Relaxed structures: amorphous SiO2/HfO2 with an oxide layer of 75% Ti and 25% Ra

Each slab has the added oxide between SiO2 below and HfO2 above. Learned potentials melted, quenched and relaxed it. DFT then relaxed only its middle, for up to 12 steps.

A slab (Hf24O110Ra2Si24Ti6), relaxed in r2SCAN:
166
Lattice="10.5 0 0 0 10.5 0 0 0 29" pbc="T T F"
O 5.556 5.339 5.235
O 2.915 6.08 5.262
O 3.831 10.454 5.275
O 4.749 7.971 5.356
O 6.627 9.704 5.379
O 1.243 9.675 5.51
Si 4.431 6.442 5.741
O 7.293 3.114 5.787
O 9.223 9.119 5.777
Si 5.069 9.499 5.814
O 1.045 4.351 5.896
O 0.517 7.113 5.894
Si 2.395 0.167 6.073
O 1.891 1.73 6.128
O 9.864 2.401 6.199
Si 6.113 4.17 6.234
Si 1.555 5.878 6.152
Si 0.204 8.68 6.286
Si 7.862 9.688 6.455
Si 0.844 2.901 6.632
O 4.822 3.277 6.706
Si 8.362 2.306 6.765
O 8.015 0.734 6.944
O 4.457 6.346 7.355
O 5.171 9.845 7.414
O 6.718 4.893 7.572
O 2.683 10.059 7.56
O 1.917 5.953 7.733
O 7.599 8.615 7.67
O 0.293 8.938 7.893
O 8.348 3.036 8.236
O 0.941 3.118 8.246
Si 4.509 2.993 8.286
Si 3.371 5.82 8.418
Si 4.021 10.445 8.395
O 3.85 1.557 8.485
Si 7.117 3.914 8.816
O 3.652 4.265 8.835
O 5.896 2.904 9.11
Si 7.824 8.751 9.296
Si 0.255 8.635 9.463
O 0.277 7.049 9.722
O 7.69 7.205 9.688
O 9.292 9.244 9.823
O 4.035 9.741 9.816
Si 1.013 3.056 9.858
O 2.877 6.416 9.892
O 7.379 4.721 10.186
O 6.825 9.715 10.176
O 0.876 4.58 10.339
O 1.478 9.309 10.287
O 10.344 2.097 10.448
O 2.372 2.431 10.473
Si 1.348 6.112 10.5
Si 7.002 6.204 10.711
O 5.415 6.577 10.774
Si 2.93 9.519 10.979
O 8.274 0.98 11.489
Si 7.198 10.3 11.672
Si 9.802 1.379 11.79
O 3.435 8.245 11.829
O 2.938 0.314 11.94
Si 2.921 1.95 11.915
O 1.191 6.458 12.063
Si 4.511 7.056 12.056
O 4.406 2.563 12.159
O 7.577 6.42 12.207
O 0.11 0.122 12.4
O 7.788 9.043 12.527
O 6.02 0.419 12.597
O 3.903 5.728 12.73
O 9.827 2.494 13.003
O 2.002 2.487 13.105
O 5.566 7.754 13.131
Si 7.209 7.671 13.161
Ti 5.512 1.98 13.48
O 9.301 5.186 13.536
Ti 0.292 6.155 13.637
O 10.211 7.979 13.745
O 7.064 2.88 13.955
Ti 8.769 3.511 14.048
Ti 0.311 9.748 14.027
O 1.542 4.867 14.21
Ti 3.383 5.132 14.369
Ti 1.064 2.696 14.677
O 7.591 7.563 14.719
O 4.57 1.285 14.85
O 4.587 3.9 14.962
O 1.024 0.874 15.088
O 1.7 8.977 15.106
O 9.463 9.906 15.25
O 3.459 6.7 15.277
O 9.808 3.284 15.505
Ra 5.218 9.176 15.571
O 0.121 6.506 15.745
Hf 9.254 8.03 15.8
O 2.22 3.03 15.938
Hf 4.115 2.553 16.438
Hf 1.945 7.164 16.509
Hf 1.511 10.289 16.769
O 2.127 5.287 17.22
O 3.106 8.797 17.202
O 5.415 1.271 17.327
O 0.387 8.547 17.312
O 8.239 8.047 17.501
O 2.721 1.156 17.641
O 4.7 4.212 17.828
O 0.058 0.896 17.91
Ra 9.992 4.56 18.001
O 5.528 8.162 18.22
Hf 3.068 4.945 18.877
O 2.092 7.037 18.897
O 7.356 2.601 19.023
Hf 8.897 1.013 19.111
O 7.207 5.91 19.061
Hf 7.217 7.927 19.115
Hf 3.719 8.358 19.09
Hf 5.71 1.052 19.218
O 7.286 10.265 19.152
O 2.068 3.299 19.27
Hf 6.178 4.27 19.302
Hf 0.455 8.233 19.34
Hf 1.494 1.411 19.364
O 1.935 9.773 19.365
O 10.048 2.49 19.813
O 4.397 6.275 19.796
O 9.825 6.674 19.767
O 4.794 2.807 19.895
O 9.755 9.836 19.864
O 4.554 10.025 19.854
O 0.748 1.116 21.44
O 5.998 1.116 21.438
O 0.75 4.616 21.442
O 5.999 4.618 21.44
O 0.752 8.111 21.445
O 6 8.114 21.441
O 3.472 1.124 21.634
O 8.721 1.115 21.632
O 3.47 4.627 21.636
O 8.722 4.619 21.636
O 3.472 8.121 21.635
O 8.724 8.116 21.635
Hf 4.587 2.875 21.922
Hf 9.837 2.867 21.922
Hf 4.589 6.373 21.924
Hf 9.841 6.368 21.927
Hf 4.587 9.872 21.921
Hf 9.838 9.867 21.922
Hf 2.001 1.122 23.024
Hf 7.249 1.115 23.022
Hf 2.001 4.623 23.028
Hf 7.252 4.617 23.025
Hf 2.004 8.12 23.029
Hf 7.253 8.116 23.025
O 0.705 2.873 23.398
O 3.148 2.874 23.448
O 5.955 2.871 23.396
O 8.397 2.864 23.445
O 0.71 6.367 23.403
O 5.96 6.368 23.398
O 0.706 9.872 23.397
O 3.148 9.874 23.446
O 5.954 9.87 23.396
O 8.397 9.866 23.447
O 3.153 6.375 23.455
O 8.402 6.368 23.453

A slab (Hf24O110Ra2Si24Ti6), relaxed in r2SCAN:
166
Lattice="10.5 0 0 0 10.5 0 0 0 29" pbc="T T F"
O 7.792 6.409 5.2
O 9.318 0.576 5.314
O 5.131 6.697 5.308
O 0.735 9.336 5.338
O 4.4 3.028 5.39
O 6.5 4.325 5.353
O 9.634 3.344 5.484
O 7.236 1.981 5.639
O 1.735 3.892 5.575
O 2.828 7.731 5.597
O 10.344 5.91 5.691
Si 6.416 5.857 5.775
Si 8.843 1.992 5.974
Si 5.953 2.95 5.955
O 9.013 8.357 5.953
Si 9.833 9.723 6.05
Si 0.259 4.372 6.094
Si 9.035 6.769 6.155
Si 2.049 9.017 6.195
Si 3.193 3.701 6.303
O 2.794 10.474 6.302
Si 3.943 6.858 6.41
O 3.531 5.275 6.784
O 3.059 2.506 7.425
O 6.294 5.914 7.404
O 9.304 1.963 7.543
O 5.747 2.725 7.544
O 4.352 7.884 7.647
O 9.842 10.011 7.65
Si 2.815 0.906 7.655
O 0.318 4.396 7.722
O 8.743 6.346 7.728
O 1.593 8.544 7.677
O 1.346 0.961 8.346
Si 10.226 0.905 8.377
O 3.918 0.04 8.54
Si 7.461 5.685 8.506
O 7.516 4.09 8.823
Si 4.181 8.941 8.875
Si 6.401 2.942 9.008
O 1.469 6.29 9.097
Si 1.572 7.895 9.143
Si 0.622 4.914 9.245
O 7.154 1.637 9.593
O 5.536 8.842 9.72
O 6.986 6.528 9.783
O 2.979 8.358 9.803
O 9.907 0.989 9.927
O 1.489 3.768 9.998
O 0.357 8.549 9.969
O 5.321 3.387 10.142
O 9.857 5.24 10.257
Si 7.272 1.126 11.13
O 7.233 10.028 11.164
O 3.296 2.221 11.291
Si 6.54 6.3 11.313
Si 5.893 9.138 11.258
Si 1.97 3.18 11.44
Si 10.098 1.08 11.52
O 4.978 5.886 11.511
Si 4.829 2.699 11.554
Si 0.196 8.521 11.576
Si 9.364 5.704 11.765
O 5.914 1.555 11.891
O 8.601 1.62 11.93
O 7.748 5.405 11.893
O 9.618 7.33 11.927
O 0.756 2.155 11.951
O 6.522 7.79 12.043
O 4.588 9.527 12.083
O 10.314 10.049 12.07
O 1.546 8.053 12.296
O 2.466 4.42 12.382
O 4.893 3.597 12.903
O 10.073 4.877 12.96
Ti 4.116 5.233 12.988
Hf 3.251 8.546 13.292
O 7.702 9.602 13.87
O 3.227 6.598 14.097
O 5.661 5.904 14.236
O 8.182 6.905 14.199
Ti 6.771 8.103 14.162
Ti 9.634 3.664 14.396
O 9.483 1.87 14.493
O 4.884 8.511 14.614
O 2.202 9.378 14.605
O 7.966 4.122 14.79
Ra 0.327 7.268 14.983
Hf 8.323 0.414 15.149
Ti 7.515 5.753 15.501
Hf 4.688 6.75 15.783
O 0.015 4.2 15.87
O 6.658 7.621 16.001
O 9.656 9.99 16.186
O 6.76 0.19 16.327
O 6.055 5.213 16.707
O 3.293 5.538 16.714
O 8.867 5.938 16.706
Ra 3.119 10.349 16.738
O 4.701 8.104 17.614
O 8.207 3.21 17.818
Hf 9.793 4.528 17.777
Hf 6.502 9.445 17.832
O 4.551 3.193 17.948
O 0.998 8.666 17.858
O 8.286 8.344 17.961
O 1.347 3.848 18.125
Ti 3.167 4.622 18.223
Hf 9.784 9.767 18.151
Ti 6.257 4.371 18.305
O 5.231 0.243 18.704
O 7.942 0.185 18.843
O 10.296 1.114 18.809
O 2.672 1.097 19.035
O 4.929 5.404 19.088
O 7.54 5.413 19.12
O 10.175 6.161 19.052
O 2.643 6.171 19.207
Hf 8.325 2.039 19.437
Hf 4.499 1.879 19.488
Hf 1.253 2.37 19.519
Hf 8.335 7.14 19.518
Hf 4.477 7.339 19.478
Hf 1.2 7.512 19.469
O 6.399 8.2 19.84
O 6.438 2.924 19.857
O 9.875 3.361 19.972
O 2.941 8.566 20.025
O 9.923 8.613 20.014
O 3.005 3.414 20.067
O 1.184 2.095 21.638
O 4.681 2.096 21.638
O 8.182 2.097 21.639
O 1.184 7.347 21.63
O 4.684 7.348 21.63
O 8.185 7.347 21.631
O 1.184 4.622 21.828
O 4.681 4.622 21.825
O 8.182 4.623 21.827
O 1.183 9.874 21.827
O 4.689 9.875 21.827
O 8.187 9.876 21.824
Hf 2.932 3.505 22.12
Hf 6.431 3.508 22.117
Hf 9.932 3.507 22.119
Hf 2.936 8.759 22.11
Hf 6.437 8.759 22.111
Hf 9.934 8.758 22.113
Hf 1.184 0.842 23.221
Hf 4.686 0.842 23.221
Hf 8.186 0.843 23.221
Hf 1.185 6.095 23.215
Hf 4.683 6.095 23.213
Hf 8.184 6.095 23.215
O 2.932 2.135 23.596
O 6.429 2.139 23.593
O 9.936 2.138 23.593
O 2.934 4.945 23.645
O 6.431 4.949 23.639
O 9.933 4.947 23.642
O 2.932 7.387 23.583
O 6.434 7.39 23.585
O 9.937 7.388 23.587
O 2.937 10.193 23.64
O 6.439 10.196 23.642
O 9.932 10.194 23.645

A slab (Hf24O110Ra2Si24Ti6), relaxed in r2SCAN:
166
Lattice="10.5 0 0 0 10.5 0 0 0 29" pbc="T T F"
O 3.676 7.601 5.144
O 3.082 10.198 5.277
O 2.122 2.226 5.44
O 2.661 4.949 5.434
O 5.307 5.463 5.359
O 0.123 4.007 5.635
Si 3.829 6.07 5.741
O 5.762 9.239 5.65
Si 4.127 9.036 5.823
O 0.396 0.261 5.868
O 7.866 4.524 5.893
O 7.292 7.121 5.884
O 8.358 9.813 5.947
Si 1.979 0.696 6.016
O 8.884 2.026 5.993
Si 1.704 3.715 5.997
Si 6.698 5.622 6.24
Si 9.169 3.607 6.318
Si 7.172 8.71 6.316
Si 9.377 0.523 6.446
O 3.804 6.419 7.324
O 4.008 9.13 7.439
O 2.336 0.606 7.611
O 1.901 3.538 7.6
O 6.119 5.39 7.792
O 9.402 3.874 7.903
O 7.287 8.563 7.95
O 9.405 0.626 8.073
O 8.967 6.445 8.187
Si 3.455 10.267 8.435
Si 4.685 5.792 8.515
Si 9.754 5.168 8.808
O 0.86 5.498 8.86
Si 8.414 7.812 8.861
O 4.608 0.813 8.957
Si 2.008 4.291 9.014
O 9.762 8.701 9.144
O 7.136 1.587 9.178
O 3.577 4.759 9.179
Si 8.675 1.219 9.421
O 5.125 6.879 9.598
O 2.836 9.428 9.684
Si 5.749 1.278 10.016
O 1.566 3.175 10.127
O 9.548 2.353 10.155
O 7.595 7.577 10.254
O 0.682 0.507 10.401
O 9.384 5.025 10.351
Si 10.192 9.678 10.393
O 8.685 10.433 10.584
O 5.296 2.648 10.735
Si 6.271 6.766 10.731
Si 0.529 2.125 10.857
O 6.829 5.243 10.879
O 6.113 0.149 11.119
Ti 2.26 8.601 11.197
O 2.805 6.887 11.409
O 0.417 8.685 11.419
Si 8.286 4.936 11.49
O 4.019 4.596 11.945
Si 4.646 3.121 12.144
O 5.379 6.955 12.083
Si 7.417 10.317 12.094
O 8.315 3.559 12.349
Si 3.917 6.163 12.348
O 0.661 2.321 12.453
O 3.554 1.985 12.556
O 2.867 9.531 12.568
O 7.419 8.859 12.655
O 8.695 5.84 12.84
O 7.972 0.953 13.003
O 5.72 3.155 13.339
Ti 3.228 0.504 13.557
Si 8.67 4.415 13.711
O 3.661 6.375 13.895
Ti 0.994 2.882 14.305
O 9.96 3.889 14.453
O 2.198 4.063 14.626
O 4.555 10.462 14.573
O 1.808 0.978 14.667
Ra 6.322 7.561 14.652
Si 6.168 3.52 14.843
O 7.445 4.548 14.756
Ra 9.05 0.503 15.263
O 5.031 4.417 15.533
O 6.626 2.212 15.664
Hf 3.397 5.43 15.716
O 6.973 9.761 16.025
Hf 5.548 0.516 16.245
O 0.544 2.337 16.261
O 3.994 7.224 16.345
O 3.706 1.8 16.506
Ti 2.004 1.226 16.665
O 3.181 4.719 17.599
O 1.763 10.2 17.731
O 0.788 4.72 17.85
O 4.893 9.808 17.787
O 8.9 1.621 17.924
O 5.718 1.651 18.058
O 8.902 4.092 18.1
O 9.082 6.908 18.099
O 1.978 7.318 18.064
Ti 0.105 3.123 18.211
O 5.76 4.202 18.219
O 5.946 7.263 18.164
Hf 3.922 8.038 18.163
O 9.06 9.34 18.16
O 1.996 2.261 18.307
Hf 4.036 2.993 18.306
Hf 7.35 2.838 18.555
Hf 0.238 8.102 18.575
Ti 7.57 7.963 18.682
Hf 2.073 5.457 19.372
Hf 9.033 0.342 19.541
Hf 5.425 0.221 19.602
Hf 9.195 5.428 19.604
Hf 5.67 5.616 19.633
O 3.892 6.602 19.606
Hf 1.973 0.535 19.671
O 0.186 1.487 19.723
O 3.836 1.457 19.769
O 0.357 6.657 19.931
O 7.172 9.319 19.93
O 7.289 1.371 19.957
O 3.733 4.12 20.032
O 7.482 6.663 19.998
O 0.405 9.446 20.041
O 3.756 9.37 19.995
O 0.304 4.068 20.064
O 7.38 4.148 20.123
O 2.055 0.014 21.703
O 5.555 0.017 21.698
O 9.046 0.016 21.7
O 2.057 5.266 21.708
O 5.559 5.269 21.71
O 9.048 5.267 21.712
O 2.059 2.737 21.897
O 5.556 2.74 21.902
O 9.055 2.74 21.899
O 2.058 7.987 21.899
O 5.561 7.987 21.902
O 9.057 7.987 21.899
Hf 0.308 3.854 22.189
Hf 3.808 3.853 22.19
Hf 7.306 3.857 22.193
Hf 0.307 9.102 22.185
Hf 3.81 9.101 22.183
Hf 7.307 9.103 22.183
Hf 2.057 1.264 23.287
Hf 5.556 1.263 23.286
Hf 9.054 1.266 23.285
Hf 2.058 6.517 23.291
Hf 5.559 6.516 23.296
Hf 9.057 6.517 23.295
O 0.308 2.41 23.709
O 3.805 2.409 23.716
O 7.306 2.412 23.716
O 0.309 5.22 23.663
O 3.808 5.219 23.665
O 7.305 5.22 23.674
O 0.308 7.662 23.714
O 3.808 7.661 23.714
O 7.31 7.665 23.718
O 0.3 10.469 23.656
O 3.809 10.467 23.656
O 7.302 10.47 23.657

A slab (Hf24O110Ra2Si24Ti6), relaxed in r2SCAN:
166
Lattice="10.5 0 0 0 10.5 0 0 0 29" pbc="T T F"
O 2.317 4.683 5.129
O 4.77 3.497 5.323
O 10.159 4.002 5.292
O 4.715 6.122 5.4
O 7.372 3.883 5.681
Si 3.841 4.795 5.722
O 1.594 2.268 5.903
Si 1.159 3.825 5.918
O 6.919 7.622 5.934
O 6.469 1.469 6.155
Si 6.066 3.047 6.206
Si 8.874 3.632 6.243
O 2.811 0.039 6.275
O 8.157 9.908 6.276
Si 5.41 7.195 6.41
O 8.982 2.022 6.537
O 4.389 8.449 6.478
O 9.612 7.793 6.69
Si 7.846 0.887 6.832
Si 8.081 8.376 6.817
Si 2.26 1.358 7.052
Si 3.17 9.232 7.169
O 3.602 4.779 7.321
O 1.856 8.238 7.335
O 1.033 4.197 7.504
O 8.996 4.578 7.566
O 5.712 3.369 7.778
Si 0.318 7.854 7.811
O 3.384 2.216 7.864
O 5.585 6.609 7.925
O 1.217 0.791 8.154
Si 4.162 3.597 8.263
O 7.768 0.681 8.418
Si 10.361 4.846 8.418
O 7.567 8.204 8.377
O 3.718 9.927 8.545
O 0.245 6.421 8.584
O 10.392 9.069 8.787
Si 6.39 7.409 9.109
Si 0.95 10.137 9.351
O 5.646 0.769 9.834
O 3.853 4 9.795
O 5.491 8.532 9.824
Si 4.714 9.95 9.832
Si 7.261 0.987 9.933
O 10.075 4.357 9.95
O 1.895 8.972 10.045
O 7.068 6.46 10.217
O 7.698 2.474 10.492
O 0.474 0.495 10.611
O 1.738 2.748 10.812
Si 2.698 4.03 10.919
O 1.719 5.373 10.884
O 7.843 10.382 10.962
Si 0.107 5.34 11.202
O 9.62 6.621 11.172
O 3.859 9.974 11.2
Si 2.722 8.823 11.425
Si 8.015 6.645 11.539
Si 0.908 1.633 11.641
O 3.374 7.376 11.686
Ti 8.509 3.388 11.874
O 9.945 2.065 12.208
O 7.743 8.082 12.207
O 3.348 4.202 12.391
O 7.63 5.24 12.363
Si 7.623 9.691 12.424
O 10.218 4.497 12.523
O 1.794 9.186 12.697
O 1.859 1.248 12.897
O 4.609 1.757 13.018
Ti 3.057 6.095 12.965
O 6.14 9.996 12.98
O 7.815 2.623 13.284
O 8.708 10.365 13.455
O 1.376 6.275 13.559
Si 2.183 10.345 13.763
Si 5.152 0.456 13.853
Ti 9.161 1.57 14.02
Ti 3.65 2.916 14.068
O 4.46 6.136 14.069
O 3.753 10.112 14.128
Ti 0.672 4.704 14.467
Hf 6.666 5.316 14.461
O 10.395 2.95 14.712
O 7.797 6.842 14.679
O 5.11 3.713 14.827
O 2.454 4.407 14.902
O 1.156 10.362 14.999
O 5.957 1.017 15.127
O 3.01 1.915 15.396
O 7.684 4.015 15.541
O 8.958 1.367 15.854
O 10.34 5.18 15.953
Hf 4.048 5.308 16.129
O 5.903 6.174 16.184
O 9.171 8.405 16.227
Ti 7.493 7.453 16.414
Hf 1.578 1.011 16.607
Hf 5.901 2.468 16.584
Hf 9.309 3.475 16.66
Hf 8.712 10.126 16.912
O 6.862 9.113 17.12
O 4.658 3.861 17.376
O 3.095 6.319 17.4
O 0.743 2.65 17.469
O 2.782 0.087 17.699
O 7.614 2.68 17.694
Ra 0.675 7.239 17.69
O 5.453 1.04 17.815
O 8.145 6.478 17.782
O 0.075 10.343 17.817
O 9.504 4.095 18.697
O 8.29 10.318 18.842
Hf 6.232 10.201 19.008
Hf 0.635 3.091 19.481
O 4.559 9.33 19.541
Hf 2.861 10.199 19.632
Hf 7.928 3.006 19.68
Ra 4.177 5.456 19.658
Hf 8.068 6.875 19.736
O 9.552 8.171 19.753
Hf 10.027 10.156 19.852
O 9.587 1.794 19.993
O 1.464 8.904 20.002
O 1.628 1.337 20.113
O 1.528 4.723 20.101
O 7.104 4.907 20.137
O 6.814 8.266 20.113
O 6.708 1.455 20.176
O 2.974 3.183 21.806
O 8.225 3.18 21.809
O 2.97 6.69 21.804
O 8.222 6.679 21.808
O 2.976 10.181 21.802
O 8.227 10.174 21.81
O 0.449 3.183 21.998
O 5.701 3.181 22.003
O 0.445 6.683 21.997
O 5.697 6.681 22
O 0.45 10.182 21.997
O 5.702 10.181 22.002
Hf 1.566 1.432 22.287
Hf 6.816 1.43 22.295
Hf 1.563 4.935 22.288
Hf 6.813 4.933 22.294
Hf 1.565 8.433 22.286
Hf 6.815 8.431 22.293
Hf 4.229 3.18 23.39
Hf 9.481 3.18 23.39
Hf 4.226 6.683 23.388
Hf 9.479 6.681 23.39
Hf 4.229 10.18 23.387
Hf 9.484 10.178 23.389
O 0.13 1.43 23.81
O 2.938 1.433 23.759
O 5.378 1.43 23.816
O 8.19 1.433 23.765
O 0.128 4.932 23.813
O 2.934 4.937 23.759
O 5.375 4.932 23.816
O 8.188 4.933 23.764
O 0.13 8.431 23.813
O 2.937 8.437 23.759
O 5.377 8.429 23.815
O 8.188 8.43 23.766

A slab (Hf24O110Ra2Si24Ti6), relaxed in r2SCAN:
166
Lattice="10.5 0 0 0 10.5 0 0 0 29" pbc="T T F"
O 1.498 8.148 5.106
O 4.139 8.991 5.236
O 9.318 9.075 5.208
O 3.448 6.298 5.526
O 6.758 9.815 5.476
Si 2.994 7.885 5.709
Si 0.307 8.926 5.897
O 0.81 10.486 6.001
Si 8.231 9.89 6.134
Si 5.265 9.789 6.162
O 5.073 0.924 6.337
O 8.931 0.849 6.526
O 4.364 3.748 6.567
O 0.397 2.699 6.779
Si 3.603 5.219 6.787
Si 0.012 1.104 6.889
Si 4.455 2.186 7.174
O 2.082 4.79 7.217
O 2.825 8.132 7.317
O 10.45 8.149 7.316
O 2.952 1.601 7.372
O 5.263 8.869 7.54
O 8.076 9.159 7.567
Si 1.056 3.74 7.887
O 4.382 6.175 7.895
O 8.307 6.559 7.987
Si 9.045 8.014 8.145
Si 4.171 7.804 8.175
O 0.596 0.721 8.387
O 5.297 2.321 8.573
Si 2.056 1.378 8.705
O 6.665 4.502 8.688
O 10.365 4.466 8.694
O 8.147 2.632 9.133
O 1.787 2.929 9.098
Si 7.553 5.76 9.227
Si 6.553 3.043 9.291
O 9.527 8.265 9.648
Si 9.308 3.685 9.75
O 4.034 7.903 9.77
O 2.823 0.662 9.911
O 6.79 6.813 10.205
O 8.57 5.031 10.281
O 9.777 0.208 10.829
O 6.019 3.243 10.791
O 9.809 2.808 11.017
Si 9.321 9.174 10.956
O 7.7 9.095 11.211
O 5.051 0.432 11.281
Si 3.422 0.351 11.374
Si 3.961 7.992 11.383
O 7.566 1.244 11.588
Si 6.955 7.701 11.566
Si 9.192 1.448 11.711
O 3.09 9.314 11.7
O 5.457 8.115 12.018
O 3.305 6.771 12.214
O 10.096 8.484 12.164
Si 6.245 0.729 12.325
Ti 5.631 3.744 12.449
O 2.811 1.268 12.57
O 3.803 3.723 12.576
O 7.825 7.086 12.821
O 5.842 5.477 12.947
O 7.487 3.611 13.146
O 1.291 3.377 13.223
O 9.549 1.344 13.259
O 5.638 1.935 13.307
Si 2.759 2.744 13.273
O 1.114 6.505 13.574
O 6.437 10.237 13.626
Ti 7.537 5.238 13.689
Si 2.672 6.856 13.714
Hf 9.853 7.491 13.805
O 9.413 5.463 13.917
O 2.881 8.441 14.22
Ti 0.261 4.28 14.431
O 0.18 9.768 14.558
O 3.13 2.669 14.911
Ti 6.187 1.068 14.982
O 3.346 6.086 14.991
Hf 9.694 0.999 15.231
Ra 5.764 7.836 15.277
Ti 1.678 9.233 15.333
O 10.029 2.93 15.436
O 8.715 7.836 15.435
O 7.04 5.173 15.487
O 7.778 0.938 15.678
O 5.727 2.898 15.725
O 1.055 4.959 15.82
O 0.895 7.74 16.009
O 5.109 0.072 16.132
O 2.484 0.028 16.342
Ti 3.914 3.379 16.37
Si 6.591 4.073 16.553
Hf 2.204 6.358 16.834
Si 3.843 0.341 17.102
O 10.374 0.692 17.17
Hf 9.239 7.621 17.319
O 3.702 7.743 17.316
O 5.274 4.592 17.377
O 7.609 3.332 17.539
O 2.928 4.497 17.459
O 3.828 1.944 17.594
O 8.019 6.11 17.759
O 7.844 8.978 17.9
Ra 0.249 3.476 18.022
O 0.461 6.207 18.045
O 0.274 8.691 18.395
O 3.966 10.188 18.568
Hf 0.082 0.08 19.055
Hf 4.176 4.962 19.22
O 8.772 1.274 19.257
O 2.72 6.399 19.317
Hf 4.041 8.157 19.261
Hf 7.401 2.703 19.413
O 5.476 6.568 19.446
O 1.803 1.059 19.502
O 5.961 1.276 19.517
Hf 7.385 10.092 19.462
Hf 7.609 5.966 19.663
Hf 0.749 7.245 19.743
Hf 3.668 1.499 19.823
O 2.932 3.455 19.875
O 5.858 3.993 20.029
O 8.766 4.135 19.966
O 9.241 6.946 19.988
O 2.221 8.742 20.111
O 5.761 9.065 20.078
O 9.185 9.495 20.164
O 0.484 0.049 21.674
O 3.969 0.041 21.668
O 7.489 0.043 21.673
O 0.486 5.298 21.669
O 3.985 5.294 21.672
O 7.467 5.297 21.674
O 0.479 2.775 21.871
O 3.978 2.765 21.855
O 7.474 2.771 21.861
O 0.484 8.021 21.861
O 3.982 8.017 21.863
O 7.486 8.021 21.871
Hf 2.232 3.888 22.152
Hf 5.724 3.89 22.156
Hf 9.226 3.886 22.154
Hf 2.233 9.139 22.154
Hf 5.732 9.132 22.152
Hf 9.236 9.14 22.16
Hf 3.976 1.301 23.249
Hf 0.48 1.302 23.257
Hf 7.477 1.304 23.252
Hf 0.484 6.554 23.252
Hf 3.981 6.551 23.256
Hf 7.48 6.55 23.258
O 2.228 0.01 23.629
O 5.727 0.01 23.616
O 9.234 0.012 23.631
O 2.233 5.261 23.623
O 5.726 5.259 23.634
O 9.229 5.261 23.62
O 2.233 2.453 23.68
O 5.724 2.451 23.68
O 9.222 2.451 23.679
O 2.231 7.703 23.682
O 5.731 7.701 23.683
O 9.236 7.701 23.683
